Relaxed surfaces of CsB2CdPt4 (I-42m)

Miller indices refer to the conventional cell with roughly a = 5.5 Å, c = 11.2 Å. A slab's termination, or an adsorbate's site, needn't be the most stable one. Unless it was free, the lattice is the bulk crystal's, which may come from another functional.

A (001) slab (12 B, 6 Cd, 6 Cs and 24 Pt atoms), relaxed in r2SCAN with the first 20 atoms held:
48
Lattice="7.7579 0 0 0 7.7579 0 0 0 33.2061" pbc="T T F"
Cd 0 0 13.799
Cs 3.879 0 13.799
Cs 0 3.879 13.799
Cd 3.879 3.879 13.799
Pt 0 1.299 16.315
Pt 3.879 2.58 16.315
Pt 3.879 5.178 16.315
Pt 0 6.459 16.315
B 1.939 1.939 16.603
B 5.818 1.939 16.603
B 1.939 5.818 16.603
B 5.818 5.818 16.603
Pt 2.58 0 16.892
Pt 5.178 0 16.892
Pt 1.299 3.879 16.892
Pt 6.459 3.879 16.892
Cs 0 0 19.407
Cd 3.879 0 19.407
Cd 0 3.879 19.407
Cs 3.879 3.879 19.407
Cs 0 0 8.053
Cd 3.879 0 8.305
Pt 3.879 1.303 10.807
Pt 3.879 6.455 10.807
Pt 0 2.58 10.886
Pt 0 5.177 10.886
B 1.94 1.947 11.032
B 5.818 1.947 11.032
B 1.94 5.811 11.032
B 5.818 5.811 11.032
Pt 2.592 3.879 11.231
Pt 5.166 3.879 11.231
Pt 1.31 0 11.305
Pt 6.448 0 11.305
Pt 3.879 1.298 21.938
Pt 0 2.582 21.947
Pt 0 5.176 21.947
Pt 3.879 6.46 21.938
B 1.938 1.93 22.178
B 5.82 1.93 22.178
B 1.938 5.828 22.178
B 5.82 5.828 22.178
Pt 1.295 0 22.322
Pt 6.463 0 22.322
Pt 2.571 3.879 22.4
Pt 5.187 3.879 22.4
Cd 3.879 3.879 24.879
Cs 0 3.879 25.219

A (112) slab (8 B, 4 Cd, 4 Cs and 16 Pt atoms), relaxed in r2SCAN with the first 16 atoms held:
32
Lattice="6.8194 0 0 0 7.7579 0 0 0 27.745" pbc="T T F"
Pt 4.011 3.879 11.38
Cs 0 0 11.743
B 3.41 1.939 11.743
Cd 0 3.879 11.743
B 3.41 5.818 11.743
Pt 3.282 0 12.434
Pt 2.069 2.58 13.174
Pt 2.069 5.178 13.174
Pt 1.805 0 14.571
Cd 4.613 0 14.934
B 1.203 1.939 14.934
Cs 4.613 3.879 14.934
B 1.203 5.818 14.934
Pt 1.076 3.879 15.625
Pt 6.682 1.299 16.365
Pt 6.682 6.459 16.365
Cs 2.157 3.879 7.928
Pt 6.424 0 8.413
Cd 2.204 0 8.791
B 5.856 1.943 8.762
B 5.856 5.815 8.762
Pt 5.562 3.879 9.299
Pt 4.32 1.324 9.977
Pt 4.32 6.434 9.977
Pt 6.335 3.879 17.727
B 5.554 1.963 17.932
B 5.554 5.795 17.932
Cd 2.155 3.879 18.155
Pt 4.965 0 18.264
Pt 4.2 2.519 19.199
Pt 4.2 5.239 19.199
Cs 1.474 0 19.545

A (310) slab (12 B, 6 Cd, 6 Cs and 24 Pt atoms), relaxed in r2SCAN with the first 18 atoms held:
48
Lattice="10.329 0 0 -4.238 9.4196 0 0 0 26.7883" pbc="T T F"
B 0.794 2.826 11.659
B 3.84 7.536 11.659
Pt 3.798 0.54 11.946
Pt 2.299 8.876 11.954
Cs 4.502 3.768 12.527
Cd -2.781 8.478 12.527
Pt 1.847 1.801 13.108
Pt -0.265 3.854 13.1
B 5.165 0 13.394
B -2.119 4.71 13.394
Pt 6.669 6.05 13.688
Pt 3.93 7.134 13.681
Cs 8.872 0.942 14.262
Cd 1.589 5.652 14.262
Pt 4.105 1.029 14.835
Pt 1.98 8.395 14.842
B 2.251 1.884 15.129
B 5.297 6.594 15.129
Cs -3.232 8.556 8.39
Cd 3.268 3.532 8.577
Pt 4.761 5.664 9.081
Pt 6.083 3.192 9.273
Cd 8.253 1.25 9.667
Pt 3.716 7.994 9.737
Pt 5.645 0.56 9.783
B 7.833 3.839 9.803
Cs 0.7 6.438 9.812
B 3.798 1.166 9.97
B 6.458 5.192 10.006
Pt 1.937 1.965 10.188
Pt -0.518 3.31 10.164
Pt 5.758 6.736 11.345
Pt -2.243 5.108 11.371
Pt 0.743 3.263 15.413
Pt 8.256 4.307 15.356
Cd 5.838 3.007 15.816
Pt 6.281 5.677 16.579
Pt 4.123 7.502 16.593
B 2.546 8.789 16.728
B -0.838 3.324 16.761
B 4.383 0.893 16.907
Pt 2.363 1.103 16.977
Cs -0.606 6.979 17.276
Cd 6.252 8.719 17.634
Pt 6.193 0.983 17.659
Pt 7.771 3.237 17.798
Pt 0.09 2.002 17.879
Cs 3.203 4.374 18.258

A (213) slab (10 B, 5 Cd, 5 Cs and 20 Pt atoms), relaxed in r2SCAN with the first 13 atoms held:
40
Lattice="6.8194 0 0 2.2064 12.0663 0 0 0 26.1231" pbc="T T F"
Cd 6.819 11.223 11.267
B 1.203 1.027 11.78
Cs 4.613 2.897 12.292
Pt 2.069 9.592 12.304
B 1.203 4.768 12.805
Pt 6.682 0.031 12.99
Pt 1.076 2.715 12.959
Pt 1.805 6.734 12.968
Cd 4.613 6.638 13.318
B 8.023 8.509 13.831
Cs 4.613 10.379 14.344
Pt 6.682 5.008 14.355
B 5.816 0.183 14.856
Cs 6.738 0.635 7.865
Cs 8.237 8.04 8.478
B 3.557 1.898 8.885
Pt 4.219 3.791 8.982
Pt 5.598 12.022 9.028
Pt 5.296 6.506 9.237
Cd 6.844 4.211 9.478
Pt 5.235 9.208 9.761
B 3.747 5.572 9.962
Pt 2.013 2.197 10.238
Pt 3.92 11.369 10.882
Pt 2.196 4.697 11.006
Pt 3.397 7.331 11.047
B 3.684 9.33 11.006
Pt 6.332 2.181 14.958
Pt 6.725 7.449 15.034
Pt 7.829 10.222 15.105
Cd 2.109 1.862 15.459
B 5.427 3.96 15.569
Pt 4.503 5.843 16.115
Cd 2.44 7.528 16.101
Pt 4.442 0.556 16.299
B 5.262 7.559 16.621
Pt 4.058 3.149 16.673
B 6.532 10.827 16.956
Pt 6.639 8.907 17.198
Cs 7.636 4.548 18.07

A (001) slab (6 B, 3 Cd, 3 Cs and 12 Pt atoms), relaxed in r2SCAN with the first 8 atoms held:
24
Lattice="5.4857 0 0 0 5.4857 0 0 0 30.6903" pbc="T T F"
Cd 0 0 13.799
Cs 2.743 2.743 13.799
Pt 4.567 0.918 16.315
Pt 0.918 4.567 16.315
B 2.743 0 16.603
B 0 2.743 16.603
Pt 1.825 1.825 16.892
Pt 3.661 3.661 16.892
Cs 0 0 7.87
Cd 2.743 2.743 8.293
Pt 3.665 1.82 10.773
Pt 1.82 3.665 10.773
B 2.743 0 10.985
B 0 2.743 10.985
Pt 0.917 0.917 11.218
Pt 4.568 4.568 11.218
Cs 0 0 19.341
Cd 2.743 2.743 19.478
Pt 3.663 1.823 21.929
Pt 1.823 3.663 21.929
B 2.743 0 22.142
B 0 2.743 22.142
Pt 0.917 0.917 22.249
Pt 4.568 4.568 22.249

A (211) slab (10 B, 5 Cd, 5 Cs and 20 Pt atoms), relaxed in r2SCAN with the first 13 atoms held:
40
Lattice="6.8194 0 0 0.2002 10.3271 0 0 0 27.764" pbc="T T F"
Cs 4.613 1.5 11.785
B 3.61 8.142 12.384
Cd 2.407 4.456 12.983
Pt 5.214 4.793 13.12
B 1.203 0.771 13.582
Pt 0.337 2.642 13.649
Pt 2.744 9.531 13.639
Pt 3.737 6.773 13.922
Cs 0.2 7.413 14.182
B 5.816 3.728 14.781
Cd 4.613 0.043 15.38
Pt 0.601 0.379 15.516
B 3.61 6.685 15.979
Cd 4.494 2.796 8.276
Pt 0.378 3.009 8.506
Cs 2.071 6.203 8.494
Pt 2.525 1.1 8.838
B 3.99 9.808 9.07
Pt 5.623 5.172 9.176
Pt 5.141 8.251 9.178
Cd 0.44 9.822 9.35
B 1.268 2.251 10.057
Pt 2.948 9.173 10.724
B 5.771 5.118 11.133
Pt 4.501 6.74 11.185
Pt 0.423 3.694 11.286
Pt 1.387 0.879 11.568
Pt 4.626 4.855 16.083
Pt 2.781 8.558 16.06
Pt 5.862 2.342 16.289
B 1.088 9.349 17.017
Pt 2.682 6.035 17.656
Cd 6.804 5.311 17.916
Pt 6.248 0.184 18.06
B 4.144 4.728 18.09
Cs 2.247 2.053 18.176
B 5.554 2.089 18.266
Pt 0.889 7.869 18.253
Pt 5.099 3.633 19.389
Cs 4.323 8.316 19.655

A (323) slab (16 B, 8 Cd, 8 Cs and 32 Pt atoms), relaxed in r2SCAN with the first 24 atoms held:
64
Lattice="10.329 0 0 -4.6344 11.5951 0 0 0 27.4289" pbc="T T F"
Pt 4.761 2.927 11.721
Pt -0.878 5.541 11.699
Cs -3.046 8.102 11.713
B 3.576 9.333 12.065
Pt 6.712 4.576 12.193
Cd -0.132 10.564 12.418
Pt 2.648 1.096 12.649
B 0.794 0.2 12.77
Cs 7.416 1.431 13.122
Pt 0.259 7.852 13.13
Pt 4.948 10.466 13.109
B 3.708 2.662 13.475
Pt 2.209 9.5 13.602
Cd 0 3.893 13.827
Pt -1.854 6.02 14.058
B 6.621 5.124 14.179
Pt 0.391 1.181 14.539
Pt 5.081 3.795 14.518
Cs 2.913 6.355 14.532
B -0.794 7.586 14.884
Pt 2.341 2.829 15.011
Cd 5.827 8.817 15.236
Pt 3.973 10.945 15.468
B 2.119 10.048 15.589
Cs 1.292 10.164 8.198
Cd -1.697 7.436 8.342
Pt -3.354 9.458 8.563
B 5.196 8.481 8.9
Pt -1.376 4.834 9.004
Pt 3.738 7.239 9.213
Pt 0.735 6.603 9.349
B -2.25 10.949 9.382
Cs 1.743 3.348 9.547
Cd 8.894 0.907 9.713
Pt 7.013 2.812 9.779
Cd 5.203 5.145 9.907
B 5.321 1.735 10.109
Pt 3.687 0.584 10.335
Pt 4.57 9.798 10.328
B 8.073 4.383 10.681
Pt -3.724 11.371 10.753
Pt 2.232 8.155 11.077
B 0.6 6.91 11.294
Pt 6.22 6.113 15.871
Pt 0.291 9.063 15.884
B 9.421 1.175 16.12
Pt -2.185 7.814 16.36
Cd 5.503 2.221 16.8
Pt 0.083 2.885 16.778
B 1.988 3.751 16.805
Pt 3.967 4.388 16.828
Pt 1.502 11.199 17.128
Pt 7.992 1.455 17.42
B 4.885 6.149 17.412
Cs 2.094 0.353 17.746
B 0.105 9.916 17.76
Cd 0.853 7.422 18.104
Pt 6.036 7.712 18.242
B -2.419 8.491 18.231
Pt 1.454 4.833 18.312
Pt 3.443 6.641 18.598
Cs 8.062 4.81 18.803
Pt -0.938 9.238 19.258
Cs 3.813 10.099 19.431

A (103) slab (16 B, 8 Cd, 8 Cs and 32 Pt atoms), relaxed in r2SCAN:
64
Lattice="5.4857 0 0 0 19.9164 0 0 0 28.7387" pbc="T T F"
Cd 4.6 4.407 7.991
Cs 2.461 0.959 9.076
Pt 1.699 8.037 9.099
Cs 5.35 11.068 9.073
Pt 4.333 17.969 9.165
B 2.686 17.027 9.446
B 0.053 7.164 9.535
Pt 1.001 5.351 9.815
Pt 3.685 6.554 9.821
Pt 3.662 15.265 9.807
Pt 0.84 16.491 9.841
B 0.015 14.652 10.419
B 2.82 4.744 10.508
Pt 4.626 3.85 10.775
Pt 1.822 13.853 10.841
Cd 2.894 8.739 11.374
Cd 0.169 18.717 11.363
Pt 1.869 3.325 11.656
Pt 4.574 13.278 11.657
B 0.039 2.435 11.956
B 2.747 12.414 11.972
Pt 0.935 11.744 12.633
Pt 3.71 1.806 12.655
Pt 3.712 10.794 12.839
Cs 2.941 16.295 12.822
Pt 1.009 0.857 12.867
Cs 0.163 6.214 12.946
B 0.057 10.148 13.532
B 2.843 0.205 13.556
Pt 1.882 9.282 13.969
Pt 4.667 19.252 13.98
Cd 0.165 14.069 14.297
Cd 2.908 3.992 14.442
Pt 4.625 8.779 14.77
Pt 1.924 18.725 14.759
B 2.8 7.913 15.207
B 0.1 17.856 15.182
Cs 2.906 11.847 15.793
Cs 0.198 1.767 15.917
Pt 0.969 7.268 15.9
Pt 3.752 17.205 15.872
Pt 3.677 6.318 16.106
Pt 0.967 16.255 16.084
B 0.004 5.647 16.767
B 2.782 15.626 16.782
Pt 1.831 4.783 17.081
Pt 4.612 14.736 17.082
Cd 0.151 9.323 17.365
Cd 2.912 19.26 17.376
Pt 4.565 4.208 17.897
Pt 1.883 14.211 17.964
B 0.077 13.318 18.231
B 2.757 3.409 18.319
Pt 3.583 1.57 18.897
Pt 0.919 2.797 18.932
Pt 0.942 11.508 18.918
Pt 3.744 12.71 18.924
B 2.796 10.898 19.204
B 5.429 1.035 19.292
Pt 1.59 0.093 19.573
Pt 4.442 10.024 19.64
Cs 2.608 6.994 19.666
Cs 5.203 17.102 19.662
Cd 1.857 13.654 20.748

A (110) slab (6 B, 3 Cd, 3 Cs and 12 Pt atoms), relaxed in r2SCAN:
24
Lattice="6.8194 0 0 -2.4066 6.3806 0 0 0 28.0169" pbc="T T F"
Pt 0.447 5.163 8.65
Cs 6.439 0.251 8.737
B -0.805 3.996 9.442
Cd 2.059 3.245 9.891
Pt 3.23 0.744 10.318
Pt 4.752 2.812 10.35
Pt -0.063 4.476 11.392
B 1.066 6.127 12.037
B 5.684 2.842 12.148
Pt 4.904 1.049 12.723
Cs 2.354 2.905 14.008
Pt -0.92 3.582 14.008
Pt 0.556 5.728 14.008
Cd -2.233 6.071 14.008
Pt 4.904 1.049 15.294
B 5.684 2.842 15.869
B 1.066 6.127 15.979
Pt -0.063 4.476 16.625
Pt 3.23 0.744 17.699
Pt 4.752 2.812 17.667
Cd 2.059 3.245 18.126
B -0.805 3.996 18.575
Cs 6.439 0.251 19.28
Pt 0.447 5.163 19.367

A (310) slab (24 B, 12 Cd, 12 Cs and 48 Pt atoms), relaxed in r2SCAN with the first 36 atoms held:
96
Lattice="11.2174 0 0 0 17.3472 0 0 0 26.7883" pbc="T T F"
B 2.804 0.867 11.659
B 8.413 0.867 11.659
B 2.804 9.541 11.659
B 8.413 9.541 11.659
Pt 8.125 5.777 11.946
Pt 2.516 14.451 11.946
Pt 8.702 2.889 11.954
Pt 3.093 11.562 11.954
Cs 0 6.939 12.527
Cd 5.609 6.939 12.527
Cd 0 15.613 12.527
Cs 5.609 15.613 12.527
Pt 3.093 2.315 13.1
Pt 8.125 8.1 13.108
Pt 8.702 10.989 13.1
Pt 2.516 16.774 13.108
B 2.804 4.337 13.394
B 8.413 4.337 13.394
B 2.804 13.01 13.394
B 8.413 13.01 13.394
Pt 8.125 0.573 13.681
Pt 3.093 6.358 13.688
Pt 2.516 9.247 13.681
Pt 8.702 15.032 13.688
Cs 0 1.735 14.262
Cd 5.609 1.735 14.262
Cd 0 10.408 14.262
Cs 5.609 10.408 14.262
Pt 8.125 2.896 14.842
Pt 8.702 5.785 14.835
Pt 2.516 11.57 14.842
Pt 3.093 14.459 14.835
B 2.804 7.806 15.129
B 8.413 7.806 15.129
B 2.804 16.48 15.129
B 8.413 16.48 15.129
Cs 5.184 9.084 8.61
Cs 0.007 0.491 8.674
Cs 5.649 4.569 8.895
Pt 9.475 4.715 8.933
Pt 0.921 5.212 8.919
Pt 7.477 13.3 8.867
Pt 7.421 16.298 8.861
Cd 5.226 0.565 9.175
Pt 1.656 7.792 9.156
Cd 10.593 9.364 9.349
Cs 11.011 13.185 9.271
B 2.057 3.779 9.52
Pt 3.188 12.809 9.688
Pt 7.856 1.361 9.797
B 8.598 3.236 9.891
Pt 1.961 10.237 9.921
B 3.056 14.727 9.948
B 8.584 6.06 10.019
B 8.014 14.835 10.023
B 2.405 6.211 10.065
Pt 3.107 2.211 10.169
Pt 8.392 8.076 10.178
Pt 8.188 10.873 10.191
Pt 3.038 16.735 10.218
Cd 5.643 12.182 10.619
Cd 11.125 3.606 10.943
Pt 2.907 4.618 11.328
Pt 3.217 7.547 11.41
Pt 8.108 13.272 11.448
Pt 8.772 16.202 11.376
Pt 2.499 4.075 15.34
Pt 3.164 1.146 15.412
Pt 8.825 9.8 15.379
Pt 8.516 12.729 15.46
Cd 5.517 13.741 15.845
Cd 0.034 5.166 16.169
Pt 8.647 0.612 16.571
Pt 2.58 6.474 16.598
Pt 2.783 9.271 16.611
Pt 8.715 15.136 16.619
B 8.013 11.136 16.723
B 2.405 2.513 16.765
B 8.664 2.621 16.84
B 2.975 11.287 16.77
Pt 7.569 7.11 16.868
B 2.989 14.111 16.898
Pt 2.248 15.986 16.991
Pt 8.797 4.538 17.1
B 7.665 13.568 17.268
Cd 4.985 7.983 17.439
Cs 5.402 4.162 17.518
Pt 7.265 9.556 17.633
Cd 10.835 16.782 17.614
Pt 1.812 1.05 17.927
Pt 1.868 4.047 17.921
Pt 6.53 12.135 17.87
Pt 3.866 12.632 17.855
Cs 0.04 12.778 17.893
Cs 5.616 16.856 18.115
Cs 10.793 8.263 18.178

A (310) slab (12 B, 6 Cd, 6 Cs and 24 Pt atoms), relaxed in r2SCAN with the first 20 atoms held:
48
Lattice="10.329 0 0 -4.238 9.4196 0 0 0 26.5017" pbc="T T F"
Pt 7.806 4.627 11.373
Pt 5.694 6.68 11.365
B 0.794 2.826 11.659
B 3.84 7.536 11.659
Pt 3.798 0.54 11.946
Pt 2.299 8.876 11.954
Cs 4.502 3.768 12.527
Cd -2.781 8.478 12.527
Pt 1.847 1.801 13.108
Pt -0.265 3.854 13.1
B 5.165 0 13.394
B -2.119 4.71 13.394
Pt 6.669 6.05 13.688
Pt 3.93 7.134 13.681
Cs 8.872 0.942 14.262
Cd 1.589 5.652 14.262
Pt 4.105 1.029 14.835
Pt 1.98 8.395 14.842
B 2.251 1.884 15.129
B 5.297 6.594 15.129
Cs 9.773 0.203 8.654
Pt 6.5 3.55 8.798
Pt 5.425 1.089 8.911
Pt 4.754 5.622 8.862
Cd 2.249 4.643 9.128
Cs -0.889 7.16 9.108
B 8.321 3.624 9.342
Pt 3.028 7.294 9.831
B 1.924 8.973 9.883
B 3.834 1.081 10.024
B 6.286 5.258 10.026
Pt 2.111 2.167 10.206
Pt -0.234 3.746 10.18
Cd 7.169 1.905 10.993
Pt 8.207 4.27 15.332
Pt 0.765 3.291 15.387
Cd 5.887 2.818 16.268
Pt 6.202 5.562 16.586
Pt 4.207 7.553 16.618
B -0.81 3.453 16.728
B 2.527 8.657 16.84
Pt 2.384 1.184 17
Cs -0.972 7.041 17.013
Pt 5.194 0.361 17.084
Cd 6.15 9.072 17.572
Pt 7.945 3.694 17.91
Pt 0.17 2.325 17.971
Cs 3.032 4.616 18.2

A (323) slab (16 B, 8 Cd, 8 Cs and 32 Pt atoms), relaxed in r2SCAN with the first 24 atoms held:
64
Lattice="10.329 0 0 -4.6344 11.5951 0 0 0 27.4228" pbc="T T F"
B 6.489 7.902 11.834
Pt -0.704 3.145 11.961
Cd 2.781 9.133 12.186
Pt 0.927 11.26 12.418
B -0.927 10.364 12.539
Cs 0 0 12.891
Pt 3.172 6.421 12.899
Pt -2.467 9.035 12.877
B 6.621 1.231 13.243
Pt 5.123 8.069 13.371
Cd 2.913 2.462 13.596
Pt 1.06 4.59 13.827
B -0.794 3.693 13.948
Pt 7.994 2.364 14.287
Cs 5.827 4.924 14.3
Pt -1.33 11.345 14.308
B 2.119 6.155 14.653
Pt 5.255 1.398 14.78
Cd -1.589 7.386 15.005
Pt -3.443 9.514 15.236
B 5.032 8.617 15.357
Pt -1.198 4.674 15.717
Pt 3.492 7.288 15.696
Cs 1.325 9.848 15.71
Cs 5.28 1.467 7.777
Pt -0.952 8.76 8.069
Cs 4.176 8.564 8.219
B -2.474 7.404 8.293
Pt 6.657 5.959 8.823
B 0.581 9.766 8.986
Cd -2.848 11.15 9.418
Pt 2.305 2.278 9.484
Pt -0.356 1.204 9.629
B 8.191 0.294 9.822
Pt 4.393 4.082 9.805
Pt -2.897 8.356 10.073
Pt 1.932 10.742 10.08
Cd 7.052 3.857 10.55
B 0.751 2.719 10.579
Cs -0.03 6.41 10.573
Pt -0.751 9.877 10.573
Pt 5.367 6.439 10.977
B 3.744 5.223 11.299
Pt 7.697 1.428 11.479
Pt 2.123 4.025 11.555
B -2.592 11.278 15.922
Pt 0.796 6.31 16.219
Cd 2.053 3.886 16.435
Cd 8.506 0.77 16.547
Pt 3.019 1.38 16.608
B 4.9 2.267 16.596
Pt 6.876 2.89 16.626
Pt 4.545 9.638 16.991
Pt 0.614 0.026 17.236
B 7.853 4.602 17.281
B 3.237 8.257 17.582
Pt 4.305 3.526 17.969
B 0.585 6.981 18.111
Pt -1.215 6.067 18.161
Cd 4.031 6.12 18.541
Pt 6.488 4.988 18.589
Pt 2.014 7.908 19.043
Cs -2.927 8.785 18.989
Cs -0.063 3.048 19.429
